Relaxed structures: P63/mcm Y5Si3(10-10) on Fm-3m MgO(100)

2 cells of Y5Si3(10-10) on 12 of MgO(100), with [1-210] along [010]; the film is strained by −0.8% and −1.6% in the plane and +0.6% along its normal. The learned potential PET-MAD placed the film on the substrate, for up to three pairs of terminations. DFT then relaxed up to 6 Å on each side of the interface, with the rest of the substrate held and the rest of the film rigid, and the same atoms of each slab alone.

The interface (108 Mg, 108 O, 24 Si and 40 Y atoms), relaxed in r2SCAN+rVV10:
280
Lattice="-5.9181 5.9181 0 -8.8772 -8.8772 0 0 0 46.08" pbc="T T F"
O -7.4 -7.398 6.76
Mg -8.88 -5.918 6.776
Mg -5.921 -5.918 6.776
O -10.359 -4.439 6.76
O -7.4 -4.439 6.76
O -4.441 -4.439 6.76
Mg -11.839 -2.959 6.776
Mg -8.88 -2.959 6.776
Mg -5.921 -2.959 6.776
Mg -2.962 -2.959 6.776
O -10.359 -1.48 6.76
O -7.4 -1.48 6.76
O -4.441 -1.48 6.76
O -1.482 -1.48 6.76
Mg -8.88 0 6.776
Mg -5.921 0 6.776
Mg -2.962 0 6.776
Mg -0.003 0 6.776
O -7.4 1.479 6.76
O -4.441 1.479 6.76
O -1.482 1.479 6.76
Mg -5.921 2.959 6.776
Mg -2.962 2.959 6.776
O -4.441 4.438 6.76
Mg -7.4 -7.398 8.864
O -8.88 -5.919 8.883
O -5.921 -5.919 8.883
Mg -10.359 -4.439 8.864
Mg -7.4 -4.439 8.864
Mg -4.441 -4.439 8.864
O -11.839 -2.96 8.883
O -8.88 -2.96 8.883
O -5.921 -2.96 8.883
O -2.962 -2.96 8.883
Mg -10.359 -1.48 8.864
Mg -7.4 -1.48 8.864
Mg -4.441 -1.48 8.864
Mg -1.482 -1.48 8.864
O -8.88 0 8.883
O -5.921 0 8.883
O -2.962 0 8.883
O -0.003 -0.001 8.883
Mg -7.4 1.479 8.864
Mg -4.441 1.479 8.864
Mg -1.482 1.479 8.864
O -5.921 2.959 8.883
O -2.962 2.958 8.883
Mg -4.441 4.439 8.864
O -7.399 -7.398 10.976
Mg -8.879 -5.918 10.959
Mg -5.92 -5.918 10.959
O -10.358 -4.439 10.976
O -7.4 -4.439 10.976
O -4.44 -4.439 10.976
Mg -11.838 -2.959 10.959
Mg -8.879 -2.959 10.959
Mg -5.92 -2.959 10.959
Mg -2.961 -2.959 10.959
O -10.358 -1.48 10.976
O -7.4 -1.48 10.976
O -4.44 -1.48 10.976
O -1.481 -1.48 10.976
Mg -8.879 0 10.959
Mg -5.92 0 10.959
Mg -2.961 0 10.959
Mg -0.002 0 10.959
O -7.4 1.479 10.976
O -4.44 1.479 10.976
O -1.481 1.479 10.976
Mg -5.92 2.959 10.959
Mg -2.961 2.959 10.959
O -4.44 4.438 10.976
Mg -7.398 -7.398 13.059
O -8.877 -5.918 13.059
O -5.918 -5.918 13.059
Mg -10.357 -4.439 13.059
Mg -7.398 -4.439 13.059
Mg -4.439 -4.439 13.059
O -11.836 -2.959 13.059
O -8.877 -2.959 13.059
O -5.918 -2.959 13.059
O -2.959 -2.959 13.059
Mg -10.357 -1.48 13.059
Mg -7.398 -1.48 13.059
Mg -4.439 -1.479 13.059
Mg -1.48 -1.48 13.059
O -8.877 0 13.059
O -5.918 0 13.059
O -2.959 0 13.059
O 0 0 13.059
Mg -7.398 1.48 13.059
Mg -4.439 1.48 13.059
Mg -1.48 1.48 13.059
O -5.918 2.959 13.059
O -2.959 2.959 13.059
Mg -4.439 4.439 13.059
O -7.398 -7.398 15.151
Mg -8.877 -5.918 15.151
Mg -5.918 -5.918 15.151
O -10.357 -4.439 15.151
O -7.398 -4.439 15.151
O -4.439 -4.439 15.151
Mg -11.836 -2.959 15.151
Mg -8.877 -2.959 15.151
Mg -5.918 -2.959 15.151
Mg -2.959 -2.959 15.151
O -10.357 -1.48 15.151
O -7.398 -1.48 15.151
O -4.439 -1.479 15.151
O -1.48 -1.48 15.151
Mg -8.877 0 15.151
Mg -5.918 0 15.151
Mg -2.959 0 15.151
Mg 0 0 15.151
O -7.398 1.48 15.151
O -4.439 1.48 15.151
O -1.48 1.48 15.151
Mg -5.918 2.959 15.151
Mg -2.959 2.959 15.151
O -4.439 4.439 15.151
Mg -7.398 -7.398 17.244
O -8.877 -5.918 17.244
O -5.918 -5.918 17.244
Mg -10.357 -4.439 17.244
Mg -7.398 -4.439 17.244
Mg -4.439 -4.439 17.244
O -11.836 -2.959 17.244
O -8.877 -2.959 17.244
O -5.918 -2.959 17.244
O -2.959 -2.959 17.244
Mg -10.357 -1.48 17.244
Mg -7.398 -1.48 17.244
Mg -4.439 -1.479 17.244
Mg -1.48 -1.48 17.244
O -8.877 0 17.244
O -5.918 0 17.244
O -2.959 0 17.244
O 0 0 17.244
Mg -7.398 1.48 17.244
Mg -4.439 1.48 17.244
Mg -1.48 1.48 17.244
O -5.918 2.959 17.244
O -2.959 2.959 17.244
Mg -4.439 4.439 17.244
O -10.358 -4.438 19.343
O -7.387 -4.435 19.344
O -4.437 -4.432 19.328
Mg -14.787 -2.956 19.34
Mg -5.923 -2.95 19.343
Mg -2.966 -2.952 19.326
O -10.359 -1.476 19.345
O -4.438 -1.481 19.345
O -1.486 -1.481 19.328
Mg -11.84 -0.008 19.341
Mg -8.877 -0.009 19.342
Mg -5.916 -0.002 19.349
Mg -2.97 0.004 19.344
O -7.403 1.487 19.343
O -1.483 1.47 19.343
Mg -5.909 2.961 19.343
O -4.443 4.441 19.344
Mg -11.837 -5.911 19.351
Mg -8.877 -5.916 19.351
Mg -11.835 -2.962 19.356
Mg -8.882 -2.961 19.352
O -13.314 -1.482 19.351
O -7.397 -1.478 19.352
O -4.441 1.48 19.352
O -8.865 -5.929 21.416
Mg -4.445 -4.432 21.357
O -8.876 -2.953 21.437
Mg -1.485 -1.474 21.359
O -8.909 0.034 21.445
O -5.915 -0.002 21.433
Mg -7.391 1.476 21.427
Mg -1.489 1.482 21.439
O -2.969 2.963 21.435
Mg -13.307 -4.441 21.48
Mg -10.363 -4.433 21.465
Mg -7.396 -4.43 21.451
O -11.845 -2.954 21.463
O -5.881 -2.976 21.481
O -2.977 -2.941 21.468
Mg -13.307 -1.489 21.461
Mg -10.356 -1.491 21.472
Mg -7.395 -1.485 21.465
Mg -4.458 -1.464 21.486
O -11.807 0.019 21.462
O -2.945 -0.037 21.473
Mg -4.438 1.482 21.464
O -5.951 2.993 21.454
O -5.936 5.887 21.458
O -7.425 1.502 23.426
Mg -8.876 -8.854 23.528
O -10.338 -7.411 23.453
Mg -8.88 -5.922 23.509
Mg -5.937 -5.936 23.539
O -10.336 -4.461 23.547
O -7.382 -4.465 23.48
O -7.413 -1.464 23.521
O -10.342 -1.439 23.548
O -4.449 1.494 23.519
Mg -8.873 2.962 23.503
O -7.411 -7.393 23.602
Mg -11.815 -5.923 23.581
Mg -8.876 -2.977 23.579
O -4.444 -1.471 23.617
Mg -8.829 -0.021 23.554
Mg -5.95 0.035 23.585
Mg -5.902 2.906 23.592
O -4.48 4.429 23.581
Mg -11.822 -2.968 23.704
Mg -5.996 -2.922 23.697
Mg -2.994 0.081 23.657
O -7.433 4.395 24.045
O -10.281 1.501 24.064
Y -1.775 -1.728 26.333
Y -9.994 1.79 26.329
Si -6.901 -3.464 26.533
Si -2.243 1.152 26.498
Si -7.009 1.287 26.459
Si -11.465 -3.076 26.6
Y -14.273 -2.623 27.063
Y -6.269 -6.262 27.165
Y -5.208 -0.813 27.269
Y -4.439 2.849 27.33
Y -9.659 -5.163 27.367
Y -8.856 -1.527 27.376
Si -3.582 -2.283 29.223
Y -7.382 1.505 29.238
Y -6.611 -3.592 29.306
Y -11.712 -3.036 29.348
Si -10.342 0.188 29.298
Y -2.242 0.734 29.282
Si -6.035 4.474 29.268
Si -8.041 -6.758 29.356
Y -5.151 -0.698 31.023
Y -9.578 -5.147 31.094
Y -8.817 -1.452 31.068
Y -4.398 2.96 31.055
Y -14.386 -2.569 31.736
Y -12.168 -0.35 31.735
Y -9.948 1.87 31.736
Y -7.73 4.089 31.735
Si -6.938 -3.364 32.168
Si -11.479 -3.253 32.169
Si -2.499 1.075 32.168
Si -7.04 1.185 32.169
Si -8.523 -6.215 33.748
Si -4.085 -1.777 33.748
Si -9.894 -0.403 33.749
Si -5.455 4.036 33.749
Y -11.429 -5.528 34.179
Y -9.209 -3.309 34.181
Y -6.991 -1.09 34.179
Y -4.771 1.129 34.181
Y -5.863 -4.439 34.833
Y -12.559 -2.18 34.833
Y -1.425 -0.001 34.833
Y -8.12 2.258 34.833
Y -8.797 -5.946 36.602
Si -10.99 -3.746 36.636
Si -7.428 -2.871 36.637
Y -4.359 -1.507 36.602
Y -9.624 -0.677 36.602
Si -6.551 0.693 36.636
Si -2.99 1.568 36.637
Y -5.185 3.762 36.602
Y -5.842 -4.471 38.585
Y -12.588 -2.162 38.593
Y -1.403 -0.032 38.585
Y -8.149 2.276 38.593
Y -11.427 -5.526 39.008
Y -9.209 -3.308 39.015
Y -6.989 -1.087 39.008
Y -4.77 1.13 39.015
Si -8.617 -6.114 39.405
Si -4.178 -1.675 39.405
Si -9.794 -0.501 39.41
Si -5.356 3.938 39.41

The strained slab of P63/mcm Y5Si3(10-10) alone (24 Si and 40 Y atoms), relaxed in r2SCAN+rVV10:
64
Lattice="-5.9181 5.9181 0 -8.8772 -8.8772 0 0 0 25.92" pbc="T T F"
Si -6.88 -3.446 6.495
Si -11.639 -3.123 6.495
Si -2.44 0.995 6.495
Si -7.201 1.316 6.495
Y -8.515 -8.443 6.933
Y -6.281 -6.239 6.94
Y -4.078 -4.003 6.933
Y -1.843 -1.8 6.934
Y -9.641 -5.074 7.324
Y -8.83 -1.446 7.326
Y -5.203 -0.636 7.324
Y -4.392 2.992 7.325
Si -8.049 -6.687 9.301
Y -6.717 -3.579 9.293
Y -11.777 -2.963 9.294
Si -3.609 -2.247 9.301
Si -10.441 0.149 9.302
Y -2.278 0.859 9.293
Y -7.338 1.477 9.293
Si -6.003 4.587 9.301
Y -9.628 -5.11 11.065
Y -8.868 -1.433 11.066
Y -5.189 -0.671 11.065
Y -4.429 3.005 11.065
Y -8.506 -8.449 11.739
Y -6.288 -6.229 11.737
Y -4.068 -4.01 11.739
Y -1.849 -1.791 11.737
Si -6.976 -3.325 12.17
Si -11.517 -3.215 12.171
Si -2.537 1.113 12.17
Si -7.078 1.224 12.171
Si -8.561 -6.177 13.75
Si -4.123 -1.738 13.75
Si -9.932 -0.364 13.751
Si -5.493 4.075 13.751
Y -11.467 -5.49 14.181
Y -9.247 -3.271 14.184
Y -7.029 -1.051 14.181
Y -4.809 1.168 14.184
Y -5.901 -4.401 14.835
Y -12.597 -2.142 14.835
Y -1.462 0.038 14.835
Y -8.158 2.297 14.835
Y -8.835 -5.907 16.604
Si -11.028 -3.708 16.639
Si -7.466 -2.832 16.64
Y -4.397 -1.469 16.604
Y -9.662 -0.638 16.604
Si -6.59 0.731 16.639
Si -3.027 1.607 16.64
Y -5.223 3.8 16.604
Y -5.88 -4.432 18.587
Y -12.626 -2.124 18.595
Y -1.441 0.006 18.587
Y -8.187 2.315 18.595
Y -11.465 -5.487 19.011
Y -9.246 -3.27 19.018
Y -7.027 -1.049 19.011
Y -4.808 1.169 19.018
Si -8.655 -6.075 19.407
Si -4.216 -1.637 19.407
Si -9.832 -0.462 19.412
Si -5.394 3.976 19.412
